Relaxed point defects in NdYSeS2 (Pnma)

Each is one defect in a periodic cell, named by the atoms that it adds and removes. Nearby atoms may have rearranged, and its site needn't be the most stable one. Unless it was free, the lattice is the bulk crystal's, which may come from another functional.

One S vacancy (Nd16S31Se16Y16, charge +2), relaxed in r2SCAN:
79
Lattice="7.5431 -8.0208 0 7.5431 8.0208 0 0 0 15.6326" pbc="T T T"
Y 5.619 -5.019 0.678
Y 5.609 -0.998 0.678
Y 13.163 -0.999 0.677
Y 5.61 3 0.679
S 8.474 -5.01 0.995
S 8.458 -0.983 0.999
S 8.457 2.985 1.001
S 8.474 7.012 0.994
Se 3.856 -3.014 1.665
Se 11.399 -3.002 1.664
Se 3.83 1.001 1.669
Se 11.39 1 1.67
Nd 8.605 -2.99 3.151
Nd 1.079 1.001 3.16
Nd 8.614 1 3.168
Nd 8.607 4.99 3.152
S 6.428 -5.009 3.378
S 6.397 -0.982 3.381
S 13.972 -1.007 3.378
S 6.397 2.987 3.382
S 10.185 -4.976 4.45
S 2.641 -1.042 4.448
S 10.21 -1.005 4.454
S 10.21 3.007 4.457
Nd 4.829 -3.007 4.621
Nd 12.388 1.003 4.619
Nd 4.831 5.013 4.618
Nd 4.802 1.003 4.681
Se 7.582 -2.889 6.138
Se 7.677 1.001 6.126
Se 7.581 4.889 6.139
Se 7.729 -7.02 6.209
S 4.763 -5.01 6.816
S 12.306 -1.01 6.814
S 4.575 -0.874 6.99
S 4.573 2.872 6.994
Y 9.279 -4.839 7.057
Y 1.736 -1.18 7.055
Y 9.471 -0.97 7.147
Y 9.471 2.971 7.149
Y 6.012 1.001 8.425
Y 5.68 -2.992 8.496
Y 13.277 1 8.481
Y 5.679 4.992 8.496
S 10.389 -2.983 8.827
S 10.421 1 8.825
S 10.389 4.987 8.827
Se 7.585 -5.055 9.444
Se 7.585 7.056 9.443
Se 7.527 -1.056 9.507
Se 7.526 3.059 9.507
S 4.673 1 10.849
Nd 10.271 -0.97 11.015
Nd 10.269 2.971 11.015
Nd 10.218 -4.886 11.102
Nd 2.676 -1.135 11.103
S 4.917 -3.048 11.171
S 12.485 1.002 11.169
S 4.918 5.047 11.171
S 1.138 0.999 12.226
S 8.627 0.998 12.248
S 8.646 -2.946 12.302
S 8.645 4.947 12.303
Nd 6.432 -0.998 12.432
Nd 6.435 2.999 12.431
Nd 6.486 -5.019 12.487
Nd 14.028 -0.998 12.487
Se 3.677 -1.018 13.95
Se 3.678 3.017 13.948
Se 11.236 -0.998 13.969
Se 11.238 3.001 13.968
S 6.619 -7.019 14.621
S 6.591 -2.998 14.63
S 6.555 1 14.582
S 6.591 4.999 14.629
Y 9.448 1.003 14.936
Y 9.451 -2.99 14.979
Y 1.911 1.001 14.954
Y 9.45 4.991 14.979

One Se vacancy (Nd16S32Se15Y16, charge +2), relaxed in r2SCAN:
79
Lattice="7.5431 -8.0208 0 7.5431 8.0208 0 0 0 15.6326" pbc="T T T"
Y 5.611 -5.014 0.684
Y 5.626 -1.009 0.669
Y 13.155 -1.002 0.684
Y 5.625 3.014 0.669
S 8.48 -4.992 0.965
S 8.465 -1.011 1.013
S 8.466 3.017 1.011
S 8.479 6.999 0.968
Se 3.851 1.003 1.643
Se 3.855 -3.005 1.698
Se 11.396 -3.01 1.698
Se 11.362 1.003 1.653
Nd 1.11 1.003 2.976
Nd 8.61 -3.023 3.177
Nd 8.569 1.003 3.163
Nd 8.609 5.028 3.178
S 6.456 -5.102 3.43
S 6.404 -1.013 3.373
S 13.998 -0.914 3.431
S 6.403 3.02 3.372
S 10.098 -5.112 4.521
S 10.161 -1.024 4.459
S 2.553 -0.901 4.524
S 10.163 3.03 4.459
Nd 4.859 -3.026 4.621
Nd 4.807 1.003 4.634
Nd 12.234 1.003 4.55
Nd 4.856 5.031 4.621
Se 7.618 1.001 6.143
Se 7.666 -3.052 6.161
Se 7.666 5.053 6.161
S 4.761 -1.056 6.798
S 12.348 -0.897 6.785
S 12.349 2.899 6.783
S 4.761 3.059 6.796
Y 9.392 -0.97 7.143
Y 9.392 2.973 7.143
Y 9.55 -4.868 7.233
Y 2.006 -1.151 7.234
Y 5.745 -3.04 8.48
Y 5.715 1.004 8.474
Y 5.746 5.04 8.479
Y 13.077 1.004 8.627
S 2.829 1 8.727
S 2.889 -3.073 8.813
S 10.432 -2.946 8.813
S 10.322 1.001 8.868
Se 7.5 -5.089 9.384
Se 7.496 7.094 9.379
Se 7.463 -1.012 9.473
Se 7.468 3.017 9.477
Nd 10.262 -5.015 11.014
Nd 2.711 -1.005 11.015
Nd 10.225 -0.999 11.042
Nd 10.233 3.001 11.04
S 4.876 0.998 11.143
S 4.911 -3.024 11.166
S 12.413 0.999 11.243
S 4.912 5.037 11.166
S 1.114 1.004 12.241
S 8.653 -3.031 12.251
S 8.644 1.005 12.283
S 8.652 5.025 12.25
Nd 6.469 -5.007 12.476
Nd 6.463 -1.005 12.455
Nd 14.02 -1.009 12.477
Nd 6.455 3.011 12.455
Se 3.689 -1.016 13.955
Se 11.231 -0.998 13.986
Se 3.682 3.021 13.957
Se 11.225 3.002 13.989
S 6.605 -7.018 14.642
S 6.596 -3.012 14.628
S 6.586 1.004 14.631
S 6.597 5.016 14.628
Y 9.451 -2.991 14.944
Y 1.929 1 14.904
Y 9.453 5.001 14.945
Y 9.433 1 14.969

One Nd vacancy (Nd15S32Se16Y16, charge -3), relaxed in r2SCAN:
79
Lattice="7.5431 -8.0208 0 7.5431 8.0208 0 0 0 15.6326" pbc="T T T"
Y 5.676 -4.997 0.72
Y 5.626 -0.983 0.685
Y 13.22 -1.016 0.719
Y 5.625 2.992 0.687
S 8.468 -4.91 0.93
S 8.467 6.918 0.929
S 8.484 -0.985 0.994
S 8.484 2.992 0.993
Se 3.854 -2.998 1.613
Se 11.396 -3.011 1.612
Se 3.898 1.002 1.629
Se 11.427 1.003 1.641
Nd 8.61 -3.118 3.173
Nd 8.622 1.003 3.198
Nd 8.611 5.126 3.173
S 6.369 -4.9 3.362
S 13.911 -1.112 3.362
S 6.418 -0.976 3.375
S 6.421 2.986 3.375
S 10.194 -1.001 4.437
S 10.192 3.009 4.437
S 10.202 -4.947 4.482
S 2.659 -1.066 4.481
Nd 4.809 -2.975 4.633
Nd 4.706 1.006 4.566
Nd 12.536 1.005 4.554
Nd 4.808 4.983 4.632
Se 7.597 -7.019 6.246
Se 7.623 -2.992 6.193
Se 7.633 1.004 6.16
Se 7.622 5.002 6.192
S 4.71 -5.003 6.813
S 4.721 -0.971 6.844
S 12.256 -1.011 6.815
S 4.72 2.977 6.844
Y 9.393 -5.026 7.102
Y 1.851 -0.988 7.102
Y 9.418 -0.993 7.109
Y 9.417 3.001 7.111
Y 5.685 -2.999 8.474
Y 5.687 1.003 8.479
Y 13.269 1.006 8.466
Y 5.686 5.004 8.475
S 2.832 -3.003 8.813
S 10.375 -3.01 8.812
S 2.826 1.004 8.84
S 10.392 1.004 8.815
Se 7.454 -4.991 9.518
Se 7.469 -1 9.486
Se 7.469 3.005 9.489
Se 7.453 7.001 9.515
Nd 10.231 -5.021 11.004
Nd 2.687 -0.994 11.004
Nd 10.252 -1.002 10.987
Nd 10.254 3.008 10.986
S 4.888 -3 11.171
S 4.891 1.003 11.173
S 12.445 1.003 11.178
S 4.887 5.01 11.171
S 8.663 -2.999 12.255
S 1.118 1.004 12.313
S 8.675 1.005 12.257
S 8.663 5.002 12.255
Nd 6.473 -5.011 12.475
Nd 6.464 -0.998 12.456
Nd 14.017 -1.002 12.473
Nd 6.461 3.007 12.455
Se 3.669 -0.972 13.955
Se 11.238 -0.995 13.95
Se 3.669 2.98 13.955
Se 11.236 3.001 13.951
S 6.58 -2.97 14.589
S 6.62 1.004 14.596
S 14.137 1.004 14.647
S 6.58 4.977 14.589
Y 9.444 -3.006 14.951
Y 9.467 1.003 14.962
Y 9.443 5.014 14.951
Y 1.873 1.005 15.123

One Y vacancy (Nd16S32Se16Y15, charge -3), relaxed in r2SCAN:
79
Lattice="7.5431 -8.0208 0 7.5431 8.0208 0 0 0 15.6326" pbc="T T T"
Y 5.579 -0.987 0.638
Y 5.579 2.991 0.637
Y 5.672 -5.03 0.666
Y 13.215 -0.988 0.665
S 8.472 -1.01 0.981
S 8.471 3.016 0.981
S 8.46 -4.929 1.069
S 8.461 6.933 1.067
Se 3.873 -3.024 1.661
Se 11.416 -2.993 1.661
Se 11.389 1.002 1.674
Se 3.916 1.003 1.752
Nd 1.117 1.001 3.017
Nd 8.588 -3.026 3.149
Nd 8.607 1.002 3.133
Nd 8.588 5.03 3.149
S 6.401 -5.035 3.396
S 6.427 -1.027 3.363
S 13.943 -0.98 3.394
S 6.427 3.034 3.362
S 10.183 -5.011 4.463
S 2.64 -1.004 4.465
S 10.177 -0.997 4.454
S 10.178 3.001 4.454
Nd 4.828 -3.01 4.617
Nd 4.842 1.003 4.599
Nd 12.378 1.003 4.63
Nd 4.828 5.016 4.619
Se 7.631 -7.019 6.144
Se 7.621 -3.012 6.157
Se 7.632 1 6.152
Se 7.622 5.016 6.156
S 4.709 -1.009 6.811
S 12.238 -1.005 6.815
S 4.709 3.012 6.811
S 12.238 3.008 6.815
Y 9.395 -1.013 7.15
Y 9.394 3.015 7.149
Y 9.394 -5.02 7.153
Y 1.85 -0.997 7.154
Y 5.681 -3.012 8.488
Y 5.683 1.001 8.479
Y 13.241 1.001 8.482
Y 5.681 5.017 8.488
S 2.83 -3.003 8.825
S 10.373 -3.015 8.825
S 2.848 1.002 8.811
S 10.373 1.003 8.812
Se 7.455 -5.01 9.447
Se 7.456 7.012 9.448
Se 7.456 -1.005 9.47
Se 7.453 3.009 9.47
Nd 10.253 -1.014 11.02
Nd 10.251 3.013 11.02
Nd 10.246 -5.051 11.074
Nd 2.705 -0.97 11.073
S 4.918 -3.063 11.158
S 4.915 1.003 11.155
S 12.431 1.002 11.166
S 4.918 5.064 11.159
S 1.087 0.999 12.191
S 8.661 -3.021 12.255
S 8.657 0.999 12.256
S 8.661 5.023 12.254
Nd 6.514 -5.071 12.506
Nd 6.435 -1.036 12.489
Nd 14.055 -0.944 12.505
Nd 6.436 3.04 12.489
Se 3.767 -0.978 13.938
Se 3.767 2.977 13.938
Se 11.197 -1.025 13.969
Se 11.199 3.03 13.968
S 6.631 -3.042 14.623
S 6.633 1.001 14.623
S 14.034 1.002 14.64
S 6.631 5.045 14.622
Y 9.499 -3.143 14.943
Y 9.46 1.003 14.949
Y 9.497 5.145 14.943

One Y vacancy (Nd16S32Se16Y15, charge -2, atomic moments summing to 0.6 μB), relaxed in r2SCAN:
79
Lattice="7.5431 -8.0208 0 7.5431 8.0208 0 0 0 15.6326" pbc="T T T"
Y 5.657 -5.015 0.674
Y 5.61 -0.983 0.676
Y 13.2 -1 0.675
Y 5.611 2.989 0.678
S 8.443 -4.938 1.037
S 8.483 -1.006 0.986
S 8.484 3.011 0.987
S 8.445 6.945 1.038
Se 3.863 -3.008 1.654
Se 11.405 -3.007 1.656
Se 3.908 1.005 1.722
Se 11.395 1.003 1.662
Nd 1.121 1.001 3.018
Nd 8.628 1.002 3.149
Nd 8.588 -3.029 3.153
Nd 8.588 5.033 3.151
S 6.409 -5.038 3.391
S 6.442 -1.019 3.376
S 13.949 -0.977 3.391
S 6.444 3.027 3.377
S 10.182 -5.011 4.452
S 2.639 -1.005 4.455
S 10.182 -1.008 4.455
S 10.182 3.013 4.454
Nd 4.834 -3.01 4.617
Nd 4.835 1.004 4.596
Nd 12.376 1.003 4.631
Nd 4.834 5.016 4.619
Se 7.626 -7.019 6.135
Se 7.624 1.003 6.144
Se 7.627 -3.009 6.159
Se 7.626 5.013 6.159
S 4.707 -1.009 6.807
S 12.241 -1.007 6.817
S 4.706 3.013 6.807
S 12.24 3.011 6.817
Y 9.392 -5.022 7.142
Y 1.848 -0.996 7.142
Y 9.394 -1.003 7.147
Y 9.395 3.008 7.147
Y 5.683 -3.009 8.486
Y 5.689 1.001 8.475
Y 13.24 1.002 8.476
Y 5.683 5.011 8.489
S 2.829 -3.003 8.826
S 10.373 -3.013 8.825
S 2.85 1 8.805
S 10.376 1.003 8.819
Se 7.455 -5.009 9.461
Se 7.461 -1.006 9.477
Se 7.461 3.009 9.477
Se 7.452 7.011 9.461
Nd 10.241 -5.05 11.027
Nd 2.697 -0.974 11.029
Nd 10.257 -1.016 11.014
Nd 10.26 3.015 11.013
S 4.919 -3.036 11.168
S 4.913 0.998 11.159
S 12.436 0.999 11.165
S 4.913 5.033 11.176
S 1.095 0.998 12.218
S 8.664 -3.035 12.265
S 8.673 1 12.26
S 8.662 5.031 12.264
Nd 6.501 -5.065 12.503
Nd 6.468 -1.02 12.471
Nd 14.045 -0.953 12.504
Nd 6.468 3.02 12.47
Se 3.764 -0.957 13.944
Se 3.766 2.968 13.941
Se 11.206 -1.052 13.972
Se 11.203 3.056 13.972
S 6.594 -3.007 14.621
S 6.637 1.002 14.631
S 14.002 1.002 14.63
S 6.595 5.01 14.621
Y 9.471 1.002 14.95
Y 9.456 -3.12 14.967
Y 9.456 5.126 14.966

One interstitial S atom (Nd16S33Se16Y16, charge -2), relaxed in r2SCAN:
81
Lattice="7.5431 -8.0208 0 7.5431 8.0208 0 0 0 15.6326" pbc="T T T"
Y 5.605 -5.036 0.673
Y 5.605 -0.976 0.673
Y 13.152 -1.007 0.697
Y 5.611 3.013 0.697
S 0.999 -0.929 0.945
S 8.541 2.937 0.945
S 8.411 -5.033 0.976
S 8.412 -0.979 0.975
Se 3.877 -3.006 1.646
Se 11.1 -3.008 1.589
Se 3.834 0.999 1.638
Se 11.376 1.009 1.638
S 6.451 5.016 2.064
Nd 8.572 -3.007 3.168
Nd 8.617 0.951 3.158
Nd 1.074 1.056 3.159
Nd 8.792 5.013 3.199
S 6.407 -4.954 3.384
S 6.406 -1.058 3.384
S 13.984 -0.57 3.442
S 6.44 2.579 3.441
Nd 4.96 5.015 4.348
S 10.211 -4.979 4.459
S 2.662 -0.966 4.487
S 10.21 -1.033 4.459
S 10.206 2.972 4.488
Nd 4.859 -3.006 4.678
Nd 4.805 0.946 4.713
Nd 12.351 1.062 4.715
Se 7.642 5.013 6.106
Se 7.661 -6.968 6.233
Se 7.634 -3.009 6.194
Se 7.66 0.956 6.231
S 12.279 -0.99 6.811
S 4.74 2.997 6.81
S 4.713 -4.985 6.875
S 4.713 -1.03 6.873
Y 9.445 -4.994 7.132
Y 9.443 -1.02 7.132
Y 1.845 -0.995 7.157
Y 9.388 3.002 7.158
Y 5.675 5.015 8.425
Y 5.713 -3.007 8.524
Y 5.711 1.008 8.496
Y 13.253 0.996 8.498
S 2.834 -3.006 8.83
S 10.387 -3.007 8.818
S 2.851 1.008 8.825
S 10.394 0.999 8.825
Se 7.475 -5.016 9.504
Se 7.477 -0.999 9.506
Se 7.464 3.027 9.472
Se 7.466 7.002 9.473
Nd 10.248 -5.014 11
Nd 2.714 -1.005 10.994
Nd 10.251 -1.003 11.001
Nd 10.253 3.01 10.994
S 4.902 5.012 11.135
S 4.9 -3.008 11.184
S 4.9 1.008 11.177
S 12.442 1.003 11.178
S 8.645 -3.006 12.247
S 1.127 0.989 12.249
S 8.67 1.012 12.248
S 8.688 5.015 12.244
Nd 14.019 -1.015 12.446
Nd 6.48 3.022 12.446
Nd 6.475 -5.021 12.46
Nd 6.472 -0.992 12.46
Se 3.683 -1.015 13.95
Se 11.213 -1.019 13.943
Se 3.671 3.027 13.941
Se 11.228 3.022 13.947
S 6.582 5.014 14.512
S 6.574 -3.007 14.616
S 6.592 1.001 14.594
S 14.135 1.005 14.596
Y 9.398 -3.007 14.949
Y 1.919 1.008 14.947
Y 9.462 1.002 14.946
Y 9.41 5.013 14.972

One interstitial S atom (Nd16S33Se16Y16, charge -1, atomic moments summing to 0.7 μB), relaxed in r2SCAN:
81
Lattice="7.5431 -8.0208 0 7.5431 8.0208 0 0 0 15.6326" pbc="T T T"
Y 5.616 -5.043 0.665
Y 5.616 -0.974 0.664
Y 13.14 -1.042 0.668
Y 5.592 3.041 0.657
S 8.42 -5.039 0.968
S 0.976 -0.974 0.962
S 8.419 -0.976 0.965
S 8.521 2.972 0.958
Se 3.904 -3.008 1.647
Se 11.122 -3.006 1.573
Se 3.839 1.01 1.633
Se 11.382 0.994 1.632
S 6.433 4.99 2.329
Nd 8.579 -3.006 3.149
Nd 8.642 0.951 3.141
Nd 1.091 1.054 3.147
Nd 8.885 5.016 3.226
S 6.42 -4.972 3.375
S 6.42 -1.034 3.374
S 13.989 -0.643 3.39
S 6.458 2.659 3.397
S 10.205 -4.981 4.459
S 10.206 -1.031 4.459
S 2.692 -0.944 4.488
S 10.236 2.954 4.487
Nd 4.881 5.021 4.538
Nd 4.896 -3.004 4.681
Nd 4.819 0.958 4.689
Nd 12.365 1.055 4.692
Se 7.648 5.016 6.104
Se 7.644 -6.994 6.189
Se 7.632 -3.006 6.179
Se 7.644 0.985 6.186
S 12.272 -0.998 6.812
S 4.729 3.009 6.81
S 4.718 -4.988 6.864
S 4.718 -1.021 6.862
Y 9.421 -5.003 7.133
Y 9.421 -1.007 7.133
Y 1.851 -0.995 7.158
Y 9.394 3.007 7.158
Y 5.707 -3.006 8.524
Y 5.703 1.009 8.493
Y 13.247 1.002 8.494
Y 5.683 5.015 8.46
S 2.832 -3.004 8.828
S 10.381 -3.005 8.81
S 2.845 1.009 8.816
S 10.387 1.001 8.815
Se 7.474 -5.019 9.49
Se 7.474 -0.992 9.488
Se 7.466 3.021 9.471
Se 7.465 7.01 9.472
Nd 10.243 -5.015 10.993
Nd 2.705 -1.001 10.997
Nd 10.243 -1.001 10.993
Nd 10.25 3.007 10.996
S 4.891 5.014 11.148
S 4.892 -3.006 11.184
S 4.896 1.005 11.172
S 12.438 1.002 11.173
S 8.642 -3.007 12.235
S 8.658 1.01 12.248
S 1.115 0.996 12.25
S 8.676 5.013 12.253
Nd 14.012 -1.011 12.443
Nd 6.47 3.018 12.44
Nd 6.469 -5.017 12.453
Nd 6.469 -0.996 12.453
Se 11.211 -1.016 13.94
Se 3.665 3.017 13.94
Se 3.688 -1.011 13.953
Se 11.232 3.015 13.952
S 6.577 -3.009 14.613
S 6.585 1.021 14.6
S 14.129 0.98 14.604
S 6.582 5.011 14.552
Y 9.399 -3.008 14.932
Y 1.909 0.993 14.943
Y 9.455 1.009 14.939
Y 9.43 5.012 14.963

One interstitial Se atom (Nd16S32Se17Y16, charge -2), loosely relaxed in r2SCAN:
81
Lattice="7.5431 -8.0208 0 7.5431 8.0208 0 0 0 15.6326" pbc="T T T"
Y 5.61 -5.03 0.672
Y 5.61 -0.982 0.671
Y 13.114 -0.959 0.655
Y 5.577 2.968 0.657
S 0.998 -0.914 0.932
S 8.538 2.923 0.934
S 8.411 -5.033 0.972
S 8.411 -0.978 0.97
Se 3.884 -3.007 1.646
Se 11.091 -3.007 1.581
Se 3.825 0.979 1.631
Se 11.365 1.03 1.63
Se 6.478 5.019 2.071
Nd 8.577 -3.006 3.163
Nd 8.612 0.949 3.151
Nd 1.068 1.057 3.15
Nd 8.883 5.014 3.238
S 6.414 -4.947 3.386
S 6.413 -1.063 3.386
S 13.97 -0.529 3.421
S 6.426 2.541 3.423
Nd 4.93 5.013 4.409
S 10.207 -4.98 4.465
S 2.675 -0.95 4.504
S 10.209 -1.033 4.466
S 10.218 2.956 4.505
Nd 4.886 -3.007 4.695
Nd 4.808 0.945 4.727
Nd 12.352 1.06 4.728
Se 7.652 5.013 6.098
Se 7.659 -6.972 6.237
Se 7.635 -3.009 6.197
Se 7.658 0.957 6.234
S 12.281 -0.995 6.818
S 4.739 3 6.817
S 4.716 -4.981 6.888
S 4.717 -1.034 6.888
Y 9.441 -4.997 7.134
Y 9.44 -1.019 7.133
Y 1.847 -0.995 7.166
Y 9.389 3 7.167
Y 5.68 5.012 8.434
Y 5.715 -3.01 8.533
Y 5.714 1.008 8.499
Y 13.256 0.998 8.502
S 2.832 -3.007 8.837
S 10.387 -3.008 8.818
S 2.852 1.008 8.826
S 10.396 0.997 8.825
Se 7.479 -5.017 9.509
Se 7.478 -0.999 9.509
Se 7.47 3.026 9.479
Se 7.468 7 9.476
Nd 10.25 -5.014 10.998
Nd 2.716 -1.004 10.999
Nd 10.248 -1.002 10.998
Nd 10.26 3.009 11
S 4.903 5.015 11.13
S 4.901 -3.006 11.184
S 4.902 1.008 11.175
S 12.443 0.999 11.177
S 8.643 -3.008 12.246
S 1.125 0.989 12.244
S 8.668 1.015 12.243
S 8.69 5.013 12.243
Nd 14.024 -1.017 12.439
Nd 6.48 3.024 12.439
Nd 6.471 -5.019 12.457
Nd 6.472 -0.993 12.458
Se 3.681 -1.021 13.948
Se 11.21 -1.02 13.935
Se 3.668 3.028 13.934
Se 11.224 3.03 13.948
S 6.571 5.014 14.499
S 6.589 -7.003 14.585
S 6.574 -3.007 14.612
S 6.59 0.992 14.583
Y 1.919 1.005 14.941
Y 9.461 1.007 14.94
Y 9.394 -3.007 14.95
Y 9.398 5.015 14.974

One interstitial Se atom (Nd16S32Se17Y16, charge -1, atomic moments summing to 0.7 μB), loosely relaxed in r2SCAN:
81
Lattice="7.5431 -8.0208 0 7.5431 8.0208 0 0 0 15.6326" pbc="T T T"
Y 13.106 -1.011 0.629
Y 5.565 3.016 0.628
Y 5.623 -5.048 0.66
Y 5.623 -0.968 0.66
S 0.977 -0.976 0.95
S 8.521 2.98 0.947
S 8.42 -5.042 0.961
S 8.419 -0.972 0.961
Se 3.934 -3.008 1.643
Se 11.109 -3.007 1.551
Se 3.821 0.995 1.625
Se 11.363 1.012 1.624
Se 6.449 5.013 2.376
Nd 8.583 -3.007 3.142
Nd 8.63 0.949 3.137
Nd 1.086 1.058 3.139
Nd 8.995 5.014 3.228
S 13.964 -0.576 3.34
S 6.422 2.588 3.34
S 6.426 -4.963 3.376
S 6.426 -1.047 3.377
S 10.204 -4.984 4.468
S 10.205 -1.029 4.468
S 2.705 -0.93 4.499
S 10.248 2.936 4.499
Nd 4.83 5.015 4.626
Nd 4.928 -3.006 4.703
Nd 4.827 0.952 4.706
Nd 12.37 1.058 4.708
Se 7.653 5.015 6.091
Se 7.643 -6.999 6.198
Se 7.636 -3.007 6.189
Se 7.644 0.987 6.196
S 12.272 -0.999 6.828
S 4.729 3.008 6.826
S 4.72 -4.985 6.879
S 4.721 -1.027 6.879
Y 9.415 -5.01 7.142
Y 9.414 -1.003 7.142
Y 1.849 -1 7.164
Y 9.392 3.01 7.164
Y 5.706 -3.008 8.532
Y 5.706 1.003 8.498
Y 13.248 1.006 8.5
Y 5.689 5.013 8.477
S 2.83 -3.005 8.835
S 10.38 -3.007 8.814
S 2.846 1.005 8.819
S 10.388 1.003 8.818
Se 7.476 -5.018 9.494
Se 7.474 -0.995 9.493
Se 7.468 3.018 9.474
Se 7.464 7.011 9.471
Nd 10.244 -5.018 10.992
Nd 2.706 -1.002 10.999
Nd 10.24 -0.998 10.991
Nd 10.254 3.007 10.998
S 4.89 5.016 11.149
S 4.894 -3.004 11.184
S 4.898 1.002 11.172
S 12.441 1 11.173
S 8.643 -3.009 12.23
S 1.115 0.994 12.247
S 8.659 1.015 12.246
S 8.679 5.01 12.253
Nd 14.02 -1.014 12.436
Nd 6.472 3.021 12.434
Nd 6.47 -5.015 12.452
Nd 6.474 -0.997 12.453
Se 3.693 -1.015 13.943
Se 11.207 -1.012 13.926
Se 3.66 3.017 13.929
Se 11.232 3.022 13.945
S 6.573 5.012 14.542
S 6.578 -3.009 14.61
S 6.586 1.022 14.592
S 14.13 0.984 14.593
Y 9.395 -3.006 14.926
Y 1.912 0.985 14.94
Y 9.455 1.018 14.939
Y 9.425 5.016 14.959

One interstitial Nd atom (Nd17S32Se16Y16, charge +3), loosely relaxed in r2SCAN:
81
Lattice="7.5431 -8.0208 0 7.5431 8.0208 0 0 0 15.6326" pbc="T T T"
Y 5.599 -5.041 0.603
Y 5.589 -1.003 0.581
Y 13.16 -1.002 0.634
Y 5.598 3.03 0.603
S 8.471 -5.029 0.938
S 8.471 3.023 0.937
S 8.441 -1.003 0.983
S 8.472 7.016 0.971
Se 3.844 -3.013 1.608
Se 11.356 -2.983 1.645
Se 3.84 1.006 1.611
Se 11.353 0.977 1.646
Nd 8.617 -3.099 3.018
Nd 8.614 1.092 3.019
Nd 1.025 0.968 3.118
Nd 8.574 5.042 3.12
S 6.379 -5.067 3.261
S 6.364 -1.003 3.346
S 13.92 -1.006 3.324
S 6.379 3.064 3.261
S 10.159 -5 4.409
S 2.637 -1.001 4.401
S 10.162 2.989 4.41
Nd 4.681 -3.153 4.479
Nd 4.685 1.15 4.479
S 9.969 -1.003 4.626
Nd 12.369 1 4.585
Nd 4.822 5.014 4.586
Nd 7.2 -1.002 5.909
Se 7.536 -3.608 6.02
Se 7.54 1.594 6.024
Se 7.662 -7.052 6.124
Se 7.659 5.044 6.123
S 4.674 -1.001 6.753
S 12.504 -1.003 6.76
S 12.235 2.962 6.772
S 4.693 3.051 6.772
Y 1.809 -1.005 7.117
Y 9.494 -5.118 7.187
Y 9.493 3.114 7.187
Y 9.991 -1.001 7.392
Y 5.646 -3.115 8.517
Y 13.349 1.009 8.498
Y 5.645 1.111 8.518
Y 5.805 5.004 8.497
S 2.876 -2.974 8.83
S 2.874 0.968 8.83
S 10.483 -3.054 8.864
S 10.482 1.05 8.867
Se 7.523 -1.002 9.05
Se 7.527 -4.993 9.466
Se 7.527 2.988 9.468
Se 7.526 7.017 9.48
Nd 10.297 -5.023 11.044
Nd 2.747 -1.005 11.007
Nd 10.296 3.019 11.048
Nd 10.358 -1.007 11.097
S 4.959 -2.993 11.168
S 4.957 0.985 11.17
S 12.508 1.005 11.18
S 4.968 5.009 11.18
S 8.676 -2.97 12.205
S 8.678 0.96 12.204
S 1.157 1.004 12.252
S 8.696 5.009 12.253
Nd 6.517 -5.021 12.446
Nd 6.518 3.015 12.446
Nd 6.498 -1.003 12.477
Nd 14.074 -1.001 12.454
Se 3.713 -1.003 13.948
Se 3.696 3.013 13.939
Se 11.24 3 13.943
Se 11.25 -1.004 13.966
S 6.614 -7.028 14.603
S 6.613 -3.013 14.6
S 6.614 1.005 14.598
S 6.612 5.021 14.604
Y 9.463 -3.006 14.907
Y 1.922 0.999 14.924
Y 9.462 0.998 14.906
Y 9.464 5.015 14.923

One interstitial Y atom (Nd16S32Se16Y17, charge +3), loosely relaxed in r2SCAN:
81
Lattice="7.5431 -8.0208 0 7.5431 8.0208 0 0 0 15.6326" pbc="T T T"
Y 13.717 -1.004 0.4
Y 5.694 -4.913 0.609
Y 5.694 2.907 0.609
Y 5.562 -1.003 0.679
S 8.445 -5.052 1.024
S 1.156 -1.002 1.038
S 8.478 -1.004 1.049
S 8.444 3.049 1.024
Se 3.867 -2.987 1.668
Se 3.867 0.982 1.668
Se 11.295 -3.525 1.753
Se 11.291 1.523 1.756
Y 10.93 -1.002 1.907
S 13.671 -1.001 3.144
Nd 1.025 1.006 3.205
Nd 8.57 5.012 3.205
Nd 8.437 -3.148 3.301
Nd 8.436 1.141 3.301
S 6.361 -5.028 3.378
S 6.381 -1.003 3.377
S 6.363 3.027 3.378
S 10.123 -1.002 4.397
S 10.129 -5.063 4.521
S 2.581 -1 4.462
S 10.128 3.058 4.519
Nd 4.773 -2.977 4.669
Nd 4.777 0.976 4.668
Nd 12.357 1.091 4.76
Nd 4.814 4.928 4.759
Se 7.559 -7.047 6.14
Se 7.556 5.041 6.139
Se 7.591 -3.009 6.176
Se 7.592 1.007 6.177
S 4.676 -1.002 6.816
S 12.178 -1.003 6.799
S 4.673 2.991 6.85
S 12.215 3.025 6.849
Y 9.344 -5.038 7.184
Y 1.821 -1.004 7.154
Y 9.334 -1.001 7.207
Y 9.344 3.036 7.183
Y 5.668 -3.004 8.5
Y 5.667 0.999 8.5
Y 13.206 1 8.512
Y 5.662 5.017 8.513
S 10.359 -3.012 8.823
S 2.815 0.993 8.819
S 10.358 1.009 8.822
S 10.358 5.022 8.82
Se 7.439 -5.02 9.48
Se 7.46 -1.002 9.474
Se 7.44 3.016 9.477
Se 7.45 7.019 9.453
Nd 10.243 -1.003 10.942
Nd 10.262 -5.021 10.979
Nd 2.735 -1.004 10.971
Nd 10.261 3.015 10.98
S 4.903 -3.009 11.174
S 4.902 1.005 11.174
S 12.422 0.966 11.217
S 4.879 5.052 11.219
S 1.171 1.003 12.245
S 8.713 5.011 12.245
S 8.709 -2.989 12.262
Nd 14.1 -1.001 12.33
S 8.708 0.982 12.261
Nd 6.504 -5 12.383
Nd 6.494 -1.002 12.424
Nd 6.504 2.996 12.381
Se 3.729 -1.002 13.949
Se 3.735 3.028 13.957
Se 11.277 2.989 13.958
Se 11.273 -1.002 14.406
S 6.69 -6.968 14.562
S 6.628 -2.97 14.607
S 6.629 0.964 14.607
S 6.69 4.962 14.561
Y 9.404 -3.108 14.922
Y 2.011 1.014 14.93
Y 9.404 1.103 14.92
Y 9.554 5.004 14.929
